Relaxed structures: amorphous Ge16Se62Te22

A learned potential made each cell by melting and quenching, and DFT then relaxed it at 0 K.

A cell of the glass, with its volume free (Ge16Se62Te22), relaxed in r2SCAN+rVV10:
100
Lattice="14.7303 0 0 0 14.7303 0 0 0 14.7303" pbc="T T T"
Te 4.046 1.435 0.012
Se 1.55 11.436 0.17
Se 7.21 12.016 0.196
Se 9.509 4.187 0.292
Te 1.199 3.798 0.399
Se 13.73 7.168 0.694
Se 1.884 0.297 0.986
Te 12.328 10.44 1.01
Se 6.204 4.856 1.239
Se 4.316 6.151 1.322
Ge 7.062 9.946 1.258
Ge 11.902 12.997 1.32
Se 2.756 12.922 1.552
Te 8.271 14.604 1.739
Se 0.807 8.152 1.763
Ge 0.066 10.449 1.795
Te 14.192 3.035 2.435
Se 2.613 4.846 2.362
Se 4.989 10.169 2.432
Se 13.62 14.233 2.39
Se 12.35 6.539 2.501
Te 10.333 3.333 2.554
Se 8.78 9.072 2.707
Se 9.94 12.97 2.708
Se 8.353 1.914 3.287
Te 4.045 2.294 3.299
Se 4.887 14.52 3.612
Se 13.893 5.218 3.703
Se 0.616 11.122 4.008
Se 5.285 8.603 4.15
Te 13.467 12.839 4.542
Ge 7.473 9.343 4.659
Se 7.654 11.697 5.008
Se 7.194 5.071 5.051
Te 3.299 5.944 5.353
Se 10.939 5.922 5.385
Ge 3.139 2.427 5.74
Se 3.383 11.577 5.741
Ge 4.107 13.881 5.727
Te 11.195 2.152 5.826
Se 10.76 14.326 5.832
Se 14.048 8.206 5.923
Se 13.672 1.772 6.093
Se 1.604 4.208 6.15
Ge 8.812 6.135 6.417
Se 2.215 0.363 6.493
Ge 5.377 4.97 6.633
Se 8.199 8.452 6.736
Te 10.818 10.305 6.897
Ge 12.388 6.922 7.078
Ge 6.642 11.93 7.11
Se 5.974 14.203 7.225
Se 4.902 2.769 7.321
Se 1.073 7.804 7.462
Se 4.686 10.62 7.475
Se 12.936 11.687 7.53
Ge 11.948 13.844 7.868
Se 13.584 0.82 8.264
Se 13.212 5.046 8.259
Se 9.328 5.063 8.45
Se 5.599 6.273 8.595
Se 11.283 8.432 8.553
Se 8.962 0.564 8.958
Se 7.977 11.39 9.006
Te 1.26 2.615 9.603
Se 0.305 8.343 9.63
Ge 7.31 5.047 9.691
Te 4.079 12.933 9.696
Se 10.589 13.823 9.826
Ge 14.494 6.037 10.047
Se 1.916 4.995 10.144
Se 6.593 2.863 10.227
Te 8.008 8.41 10.551
Se 6.543 12.505 10.589
Se 14.388 12.961 10.592
Ge 8.722 1.956 10.843
Se 4.183 0.375 11.07
Se 11.245 10.812 11.194
Se 2.81 11.274 11.177
Se 10.517 3.413 11.355
Se 7.698 6.123 11.724
Se 13.528 11.09 11.758
Te 14.397 2.043 11.863
Te 12.217 8.044 11.917
Se 4.225 6.851 11.956
Se 13.529 5.709 12.176
Te 4.794 10.238 12.548
Te 0.617 14.339 12.576
Te 3.854 4.47 12.739
Se 8.497 0.856 12.941
Ge 8.745 9.061 12.935
Te 9.36 11.579 13.111
Te 4.917 14.024 13.309
Ge 10.177 2.444 13.531
Te 2.94 8.501 13.523
Se 6.126 3.857 13.743
Se 10.495 7.664 13.772
Se 11.696 13.912 13.849
Se 6.837 8.351 14.235
Se 12.168 1.411 14.411

A cell of the glass, with its volume free (Ge16Se62Te22), relaxed in r2SCAN+rVV10:
100
Lattice="14.654 0 0 0 14.654 0 0 0 14.654" pbc="T T T"
Te 6.837 2.183 0.01
Te 13.432 3.017 0.137
Se 1.978 11.639 0.244
Se 4.153 8.903 0.25
Se 10.135 9.315 0.372
Te 8.167 14.488 0.613
Se 7.822 5.995 0.662
Se 4.5 2.542 0.974
Se 11.412 5.722 0.985
Te 12.548 9.165 1.308
Te 4.185 5.267 1.896
Se 0.881 8.909 2.129
Te 1.231 1.072 2.204
Ge 9.433 5.232 2.219
Se 1.824 4.677 2.586
Se 9.494 2.88 2.713
Te 3.669 8.185 2.692
Se 6.171 11.795 2.683
Te 4.089 13.251 2.797
Te 14.539 13.506 3.092
Se 6.168 8.048 3.483
Se 11.312 11.729 3.49
Se 12.282 0.011 3.699
Se 4.768 0.823 3.84
Se 10.533 9.511 3.924
Se 13.164 6.674 4.195
Se 8.542 0.171 4.297
Se 9.191 6.441 4.277
Ge 0.31 8.277 4.263
Se 11.027 3.184 4.477
Ge 5.922 10.171 4.463
Ge 1.91 5.094 4.951
Se 14.17 10.18 5.419
Se 2.214 7.405 5.461
Se 8.303 12.813 5.508
Se 3.858 3.995 5.703
Ge 9.465 4.534 5.697
Se 3.933 10.668 5.698
Ge 10.642 12.428 5.678
Te 0.974 0.919 5.842
Ge 11.976 9.338 5.813
Se 7.376 3.42 5.863
Se 14.52 4.244 5.913
Se 11.976 14.375 6.014
Te 5.005 0.228 6.312
Se 7.45 10.001 6.344
Se 12.369 7.044 6.384
Te 8.451 1.251 6.662
Se 2.59 13.974 6.846
Se 6.107 6.53 7.111
Se 11.137 10.856 7.42
Se 0.981 2.942 7.518
Ge 5.501 10.778 7.48
Ge 4.382 5.01 7.808
Se 10.232 4.979 7.892
Se 0.034 8.672 8.387
Se 5.608 12.933 8.481
Te 1.518 10.681 8.752
Te 14.278 12.678 8.842
Se 2.558 6.035 8.94
Te 8.494 3.415 9.112
Ge 6.471 7.708 9.132
Se 8.648 8.621 9.128
Se 12.91 1.786 9.202
Se 5.046 3.257 9.343
Se 4.883 9.485 9.349
Se 10.166 14.093 9.3
Se 3.157 1.833 9.541
Se 13.33 5.41 9.482
Ge 14.162 3.374 10.455
Te 14.651 7.291 10.648
Ge 11.156 1.085 10.664
Se 6.892 0.169 11.013
Se 6.048 6.378 11.026
Ge 3.667 6.527 11.004
Te 5.96 12.303 11.105
Se 0.174 13.605 11.119
Se 1.732 2.7 11.225
Se 9.705 2.93 11.276
Se 3.437 12.965 11.434
Ge 9.07 8.861 11.476
Se 10.779 10.526 11.516
Te 9.255 12.58 11.515
Se 2.84 8.7 11.657
Se 10.004 6.738 12.065
Se 14.238 11.549 12.232
Te 5.279 1.493 12.405
Se 13.086 4.153 12.497
Se 12.054 0.135 12.696
Se 7.185 9.277 12.851
Se 3.36 5.354 13.065
Se 13.519 8.593 13.611
Ge 2.617 7.543 13.722
Te 7.532 11.706 13.863
Se 0.331 6.823 14.019
Te 3.438 13.534 13.953
Se 0.634 1.277 14.356
Ge 9.827 7.052 14.411
Se 14.402 12.273 14.428
Te 10.935 1.336 14.644

A cell of the glass, with its volume free (Ge16Se62Te22), relaxed in r2SCAN+rVV10:
100
Lattice="14.6927 0 0 0 14.6927 0 0 0 14.6927" pbc="T T T"
Te 6.273 7.833 0.051
Se 11.731 7.897 0.243
Te 9.021 2.226 0.261
Se 12.689 13.154 0.26
Ge 13.863 8.704 0.813
Te 10.011 9.844 1.209
Se 3.137 1.672 1.375
Se 0.11 6.592 1.42
Se 3.001 9.251 1.362
Ge 2.249 3.849 1.635
Se 8.649 0.147 1.652
Se 1.738 12.95 1.66
Se 12.909 2.07 1.853
Te 5.702 11.881 1.918
Te 6.119 0.177 2.122
Se 3.84 5.595 2.091
Ge 13.054 14.386 2.225
Ge 2.163 7.263 2.379
Te 8.294 3.861 2.51
Ge 1.647 10.777 2.615
Se 5.985 2.964 2.651
Se 14.043 10.089 2.758
Te 11.507 6.285 2.933
Te 8.373 11.571 3.122
Se 0.452 13.951 3.354
Se 0.751 3.756 3.499
Te 9.788 8.505 3.657
Se 11.428 14.191 3.928
Te 11.186 11.594 4.223
Se 5.524 8.41 4.345
Se 9.44 2.39 4.371
Se 1.563 7.58 4.665
Se 2.756 11.209 4.688
Se 3.155 1.184 5.048
Se 11.988 5.07 5.178
Ge 3.369 8.981 5.296
Ge 2.034 3.275 5.447
Te 13.706 1.237 5.963
Te 9.731 4.275 6.04
Se 3.414 5.117 6.044
Se 6.289 7.026 6.054
Se 9.846 12.089 6.334
Se 6.506 3.329 6.477
Te 13.111 7.823 6.512
Se 10.654 8.398 6.541
Te 14.074 10.389 6.787
Se 6.666 1.043 6.943
Se 0.235 3.216 7.007
Ge 4.324 0.73 7.069
Se 0.222 14.108 7.276
Se 4.111 13.132 7.644
Se 3.645 9.233 7.658
Ge 4.622 4.069 7.797
Te 7.364 8.667 7.764
Se 11.518 12.86 7.793
Te 10.985 0.618 8.088
Se 9.418 7.419 8.428
Se 1.163 6.235 8.611
Se 7.851 12.618 8.661
Se 3.547 2.198 8.783
Ge 3.239 7.3 9.041
Se 0.654 10.472 8.976
Se 5.018 5.74 9.437
Se 8.5 3.764 9.54
Se 12.221 4.132 9.5
Ge 5.622 13.091 9.505
Te 14.285 0.228 9.662
Se 9.389 0.294 10.147
Se 8.89 11.184 10.163
Se 13.786 11.537 10.442
Se 1.904 14.414 10.571
Se 5.46 0.371 10.842
Ge 0.238 6.394 10.833
Se 12.917 7.697 10.772
Se 5.078 11.167 10.788
Ge 10.407 3.605 10.95
Se 3.016 8.508 11.084
Se 7.031 3.374 11.346
Se 7.579 7.323 11.339
Te 13.913 4.053 11.447
Te 10.531 12.619 11.622
Se 10.625 1.39 11.879
Ge 13.208 9.728 11.938
Te 1.53 12.354 12.171
Se 2.102 6.705 12.296
Ge 7.846 5.278 12.507
Se 6.88 14.15 12.489
Te 2 2.407 12.686
Se 11.015 10.288 12.699
Ge 5.423 12.305 12.846
Se 10.212 5.006 12.859
Se 8.344 8.351 13.353
Se 0.226 9.715 13.617
Te 14.334 0.101 13.669
Se 3.409 13.141 13.746
Se 4.171 2.114 14.013
Se 12.778 2.061 14.204
Se 1.181 4.37 14.211
Se 6.661 10.975 14.406
Se 6.719 5.257 14.605

A cell of the glass, with its volume free (Ge16Se62Te22), relaxed in r2SCAN+rVV10:
100
Lattice="14.7716 0 0 0 14.7716 0 0 0 14.7716" pbc="T T T"
Se 1.68 1.012 0.072
Te 14.256 12.287 0.093
Te 12.101 5.047 0.432
Se 4.454 9.038 0.365
Se 1.102 7.111 0.464
Te 10.065 11.696 0.511
Se 11.069 8.301 0.681
Se 10.21 14.226 0.805
Ge 6.477 7.946 0.981
Te 4.367 13.482 0.995
Se 6.609 5.571 1.063
Se 7.306 2.002 1.619
Ge 7.946 14.449 1.591
Te 1.241 4.715 1.706
Ge 2.826 8.045 1.773
Te 11.84 10.277 2.309
Te 0.655 12.773 2.671
Se 12.543 5.212 2.921
Te 4.534 11.501 2.886
Te 14.101 0.394 3.002
Se 1.747 9.821 2.986
Te 1.625 1.987 3.124
Se 7.253 8.667 3.122
Se 3.77 6.44 3.247
Te 14.521 8.202 3.311
Se 10.85 0.987 3.482
Te 5.951 2.007 3.743
Se 7.726 13.436 3.757
Se 10.631 4.514 4.135
Ge 5.509 7.633 4.363
Se 12.5 12.154 4.443
Se 3.8 13.29 4.587
Ge 8.983 0.349 4.831
Se 11.477 2.583 5.117
Se 0.959 3.395 5.183
Se 7.78 2.307 5.487
Se 6.606 5.842 5.453
Te 10.903 7.908 5.464
Se 4.292 9.179 5.69
Te 10.394 11.828 5.704
Se 14.572 8.67 5.852
Se 13.114 6.871 6.186
Se 14.136 14.605 6.223
Te 4.533 4.805 6.543
Ge 4.716 12.455 6.603
Se 6.047 10.481 6.725
Ge 0.723 1.704 6.813
Se 9.909 14.134 6.792
Se 2.871 0.787 7.35
Se 2.628 11.63 7.577
Ge 10.524 8.83 7.845
Se 5.768 14.129 7.872
Se 10.459 4.759 7.978
Se 8.244 8.163 7.969
Se 11.078 11.121 8.108
Ge 1.936 13.715 8.539
Se 14.348 13.801 8.495
Se 0.443 6.097 8.687
Se 14.699 2.765 8.799
Se 1.842 4.145 9.001
Se 9.458 2.977 9.143
Te 4.916 5.589 9.119
Te 1.848 8.148 9.07
Te 7.112 12.419 9.333
Se 11.955 8.073 9.572
Se 9.193 13.882 9.83
Ge 10.83 6.021 9.964
Se 6.036 3.539 10.19
Te 3.907 11.272 10.229
Ge 7.98 8.242 10.29
Se 12.185 0.871 10.393
Se 14.164 10.869 10.501
Se 4.231 2.14 10.749
Se 2.658 13.479 10.784
Se 5.682 8.332 10.906
Ge 10.933 2.756 11.052
Se 8.661 10.363 11.194
Se 12.305 4.692 11.281
Se 8.884 6.298 11.301
Se 2.089 8.068 11.619
Te 12.468 11.989 12.122
Ge 0.328 9.549 12.247
Se 8.95 14.015 12.16
Se 0.953 3.682 12.349
Ge 6.586 9.945 12.425
Te 13.421 14.556 12.428
Se 7.898 1.316 12.495
Ge 3.289 3.316 12.629
Se 4.928 11.564 12.7
Se 13.598 7.759 12.763
Se 4.089 5.506 12.889
Se 9.691 2.722 13.093
Se 11.478 8.66 13.155
Te 6.51 4.913 13.389
Se 1.441 10.974 13.819
Se 7.898 8.974 14.164
Se 3.799 2.036 14.611
Ge 0.447 3.098 14.589
Se 12.884 2.636 14.725
Se 6.683 13.244 14.756

A cell of the glass, with its volume free (Ge16Se62Te22), relaxed in r2SCAN+rVV10:
100
Lattice="14.7907 0 0 0 14.7907 0 0 0 14.7907" pbc="T T T"
Te 14.221 11.137 0.01
Te 0.724 1.094 0.079
Se 5.048 14.192 0.102
Te 6.387 7.615 0.234
Se 8.815 8.318 0.223
Te 4.815 3.815 0.297
Se 13.624 4.719 0.264
Te 11.379 0.181 0.692
Se 0.951 5.533 0.773
Se 11.894 11.026 0.893
Te 9.575 6.04 1.198
Se 7.27 1.962 1.631
Se 4.893 10.386 1.638
Se 2.481 8.512 1.708
Se 13.462 2.948 1.856
Se 7.098 11.18 1.893
Te 3.294 1.981 1.975
Se 1.854 12.684 1.955
Ge 6.302 13.411 1.988
Se 13.078 7.904 2.148
Se 8.268 14.695 2.21
Ge 0.54 7.242 2.382
Se 10.075 3.137 2.646
Te 13.681 14.526 2.982
Ge 3.646 11.749 3.228
Se 2.346 3.908 3.434
Se 6.484 2.889 3.653
Se 10.202 9.19 3.658
Te 12.247 3.827 3.89
Ge 2.943 8.412 4.037
Se 5.005 13.535 3.983
Se 9.77 11.475 4.091
Ge 12.512 8.949 4.221
Ge 8.585 3.804 4.39
Se 8.637 6.188 4.52
Se 13.664 11.011 4.478
Se 5.073 7.493 4.602
Se 11.771 14.517 4.638
Se 1.165 6.956 4.667
Se 2.572 10.575 4.98
Te 0.89 14.1 5.028
Ge 11.745 12.203 5.194
Te 3.582 3.908 5.644
Se 12.983 7.396 5.972
Te 8.619 0.492 6.147
Te 6.345 10.507 6.095
Se 9.381 2.882 6.453
Se 6.204 0.943 6.821
Ge 8.66 6.552 6.891
Ge 4.703 7.452 6.989
Se 14.436 0.082 7.096
Te 14.495 3.643 7.12
Se 9.366 8.817 7.11
Se 2.028 2.596 7.202
Se 3.573 13.554 7.193
Se 11.503 12.022 7.545
Se 2.654 6.481 7.747
Ge 11.36 7.695 7.695
Se 7.393 12.076 7.802
Se 4.653 9.645 7.864
Te 6.456 5.831 8.032
Se 10.451 5.517 8.078
Se 0.588 11.184 8.075
Ge 5.735 13.811 8.134
Ge 13.655 12.865 8.181
Se 14.318 5.565 8.762
Te 2.361 12.552 9.253
Se 12.633 8.615 9.455
Se 9.596 2.093 9.649
Te 2.27 8.253 9.569
Se 7.839 9.717 10.057
Te 13.5 1.237 10.171
Se 8.992 13.522 10.195
Se 5.141 14.327 10.407
Se 13.407 13.458 10.461
Te 7.586 2.914 10.934
Se 14.106 4.723 10.983
Se 8.851 7.85 11.075
Se 4.07 7.527 11.199
Ge 11.073 8.651 11.27
Ge 8.802 11.442 11.372
Ge 7.166 14.051 11.618
Te 11.277 1.761 11.673
Se 1.591 10.833 11.904
Te 11.756 5.098 11.969
Se 11.009 10.897 12.003
Se 2.226 4.32 12.296
Se 14.633 9.513 12.781
Se 7.546 1.248 12.872
Se 4.11 2.916 12.855
Se 2.808 6.48 12.902
Se 12.027 7.445 13.06
Se 7.309 12.211 13.099
Te 6.663 5.579 13.185
Se 1.883 14.34 13.213
Se 3.359 10.793 13.476
Se 13.15 0.525 13.684
Se 9.066 4.743 13.881
Se 10.511 12.709 14.724
Ge 3.043 12.87 14.679

A cell of the glass, with its volume free (Ge16Se62Te22), relaxed in r2SCAN+rVV10:
100
Lattice="14.6774 0 0 0 14.6774 0 0 0 14.6774" pbc="T T T"
Se 5.039 8.088 0.054
Se 14.083 9.967 0.068
Se 10.098 0.634 0.185
Se 4.21 5.962 0.653
Se 3.121 2.757 0.773
Se 7.25 8.084 0.83
Se 1.779 13.703 0.769
Se 7.145 2.817 0.915
Ge 0.942 3.642 0.855
Se 10.183 9.364 0.923
Te 9.647 13.045 1.182
Ge 12.455 8.892 1.435
Te 13.704 2.137 1.698
Se 1.709 8.649 1.667
Se 12.81 6.555 1.767
Te 8.782 4.528 1.901
Se 5.208 11.53 1.904
Ge 5.169 13.929 2.046
Ge 2.741 6.618 2.443
Se 1.204 4.87 2.86
Te 7.366 11.245 3.214
Te 7.08 8.325 3.345
Se 6.971 0.094 3.359
Se 6.848 5.391 3.401
Se 1.861 10.235 3.419
Te 13.635 13.37 3.499
Se 3.357 14.453 3.482
Se 12.419 9.675 3.719
Te 10.526 1.424 3.841
Se 10.316 6.045 4.501
Se 3.921 7 4.484
Te 11.142 13.534 4.646
Se 4.834 3.083 4.67
Ge 14.638 9.512 4.669
Ge 5.144 0.713 4.796
Se 14.659 7.189 5.109
Ge 8.276 5.318 5.348
Se 0.526 14.147 5.339
Se 7.01 11.331 5.785
Se 1.737 12.176 5.876
Ge 2.113 6.642 5.962
Se 10.571 2.649 6.102
Te 9.652 8.433 6.137
Se 8.297 3.157 6.423
Se 1.512 4.4 6.449
Se 7.961 13.328 6.466
Ge 3.622 3.313 6.688
Se 0.101 10.724 6.739
Se 7.514 7.05 6.817
Te 11.734 6.904 7.081
Te 5.571 0.061 7.273
Se 14.149 1.682 7.264
Se 3.125 1.261 7.663
Se 5.175 4.733 7.861
Se 2.71 7.925 7.879
Se 9.509 10.15 8.194
Se 12.778 8.491 8.791
Se 12.265 13.291 8.758
Ge 14.147 0.033 9.009
Te 10.339 0.335 9.004
Te 12.854 3.066 9.046
Ge 3.771 6.173 9.11
Te 6.107 9.26 9.122
Te 4.536 11.514 9.267
Se 1.266 13.229 9.311
Te 0.096 6.117 9.492
Te 8.269 2.914 9.94
Se 7.558 12.707 9.897
Te 10.292 8.685 10.142
Se 10.294 4.467 10.334
Se 2.15 4.816 10.263
Se 5.279 7.318 10.566
Se 13.862 1.592 10.86
Se 9.421 13.626 11.001
Se 5.536 12.787 11.228
Se 4.622 1.688 11.4
Se 14.599 7.838 11.459
Te 0.06 12.43 11.551
Se 3.136 9.611 11.72
Se 8.27 8.977 12.027
Se 11.69 10.593 12.038
Se 2.489 1.033 12.066
Se 8.193 1.852 12.239
Se 4.866 3.908 12.174
Ge 10.067 5.132 12.644
Se 11.672 6.879 12.633
Te 2.012 7.596 12.813
Se 7.826 5.766 12.954
Te 2.262 11.667 13.028
Se 11.643 0.41 13.098
Ge 6.952 3.585 13.324
Ge 9.747 10.198 13.352
Se 0.228 4.809 13.545
Se 12.763 11.744 13.933
Se 8.333 12.035 13.905
Se 11.155 3.738 14.262
Ge 12.748 5.55 14.303
Te 13.993 0.216 14.396
Ge 3.03 0.648 14.359
Se 5.349 0.072 14.479
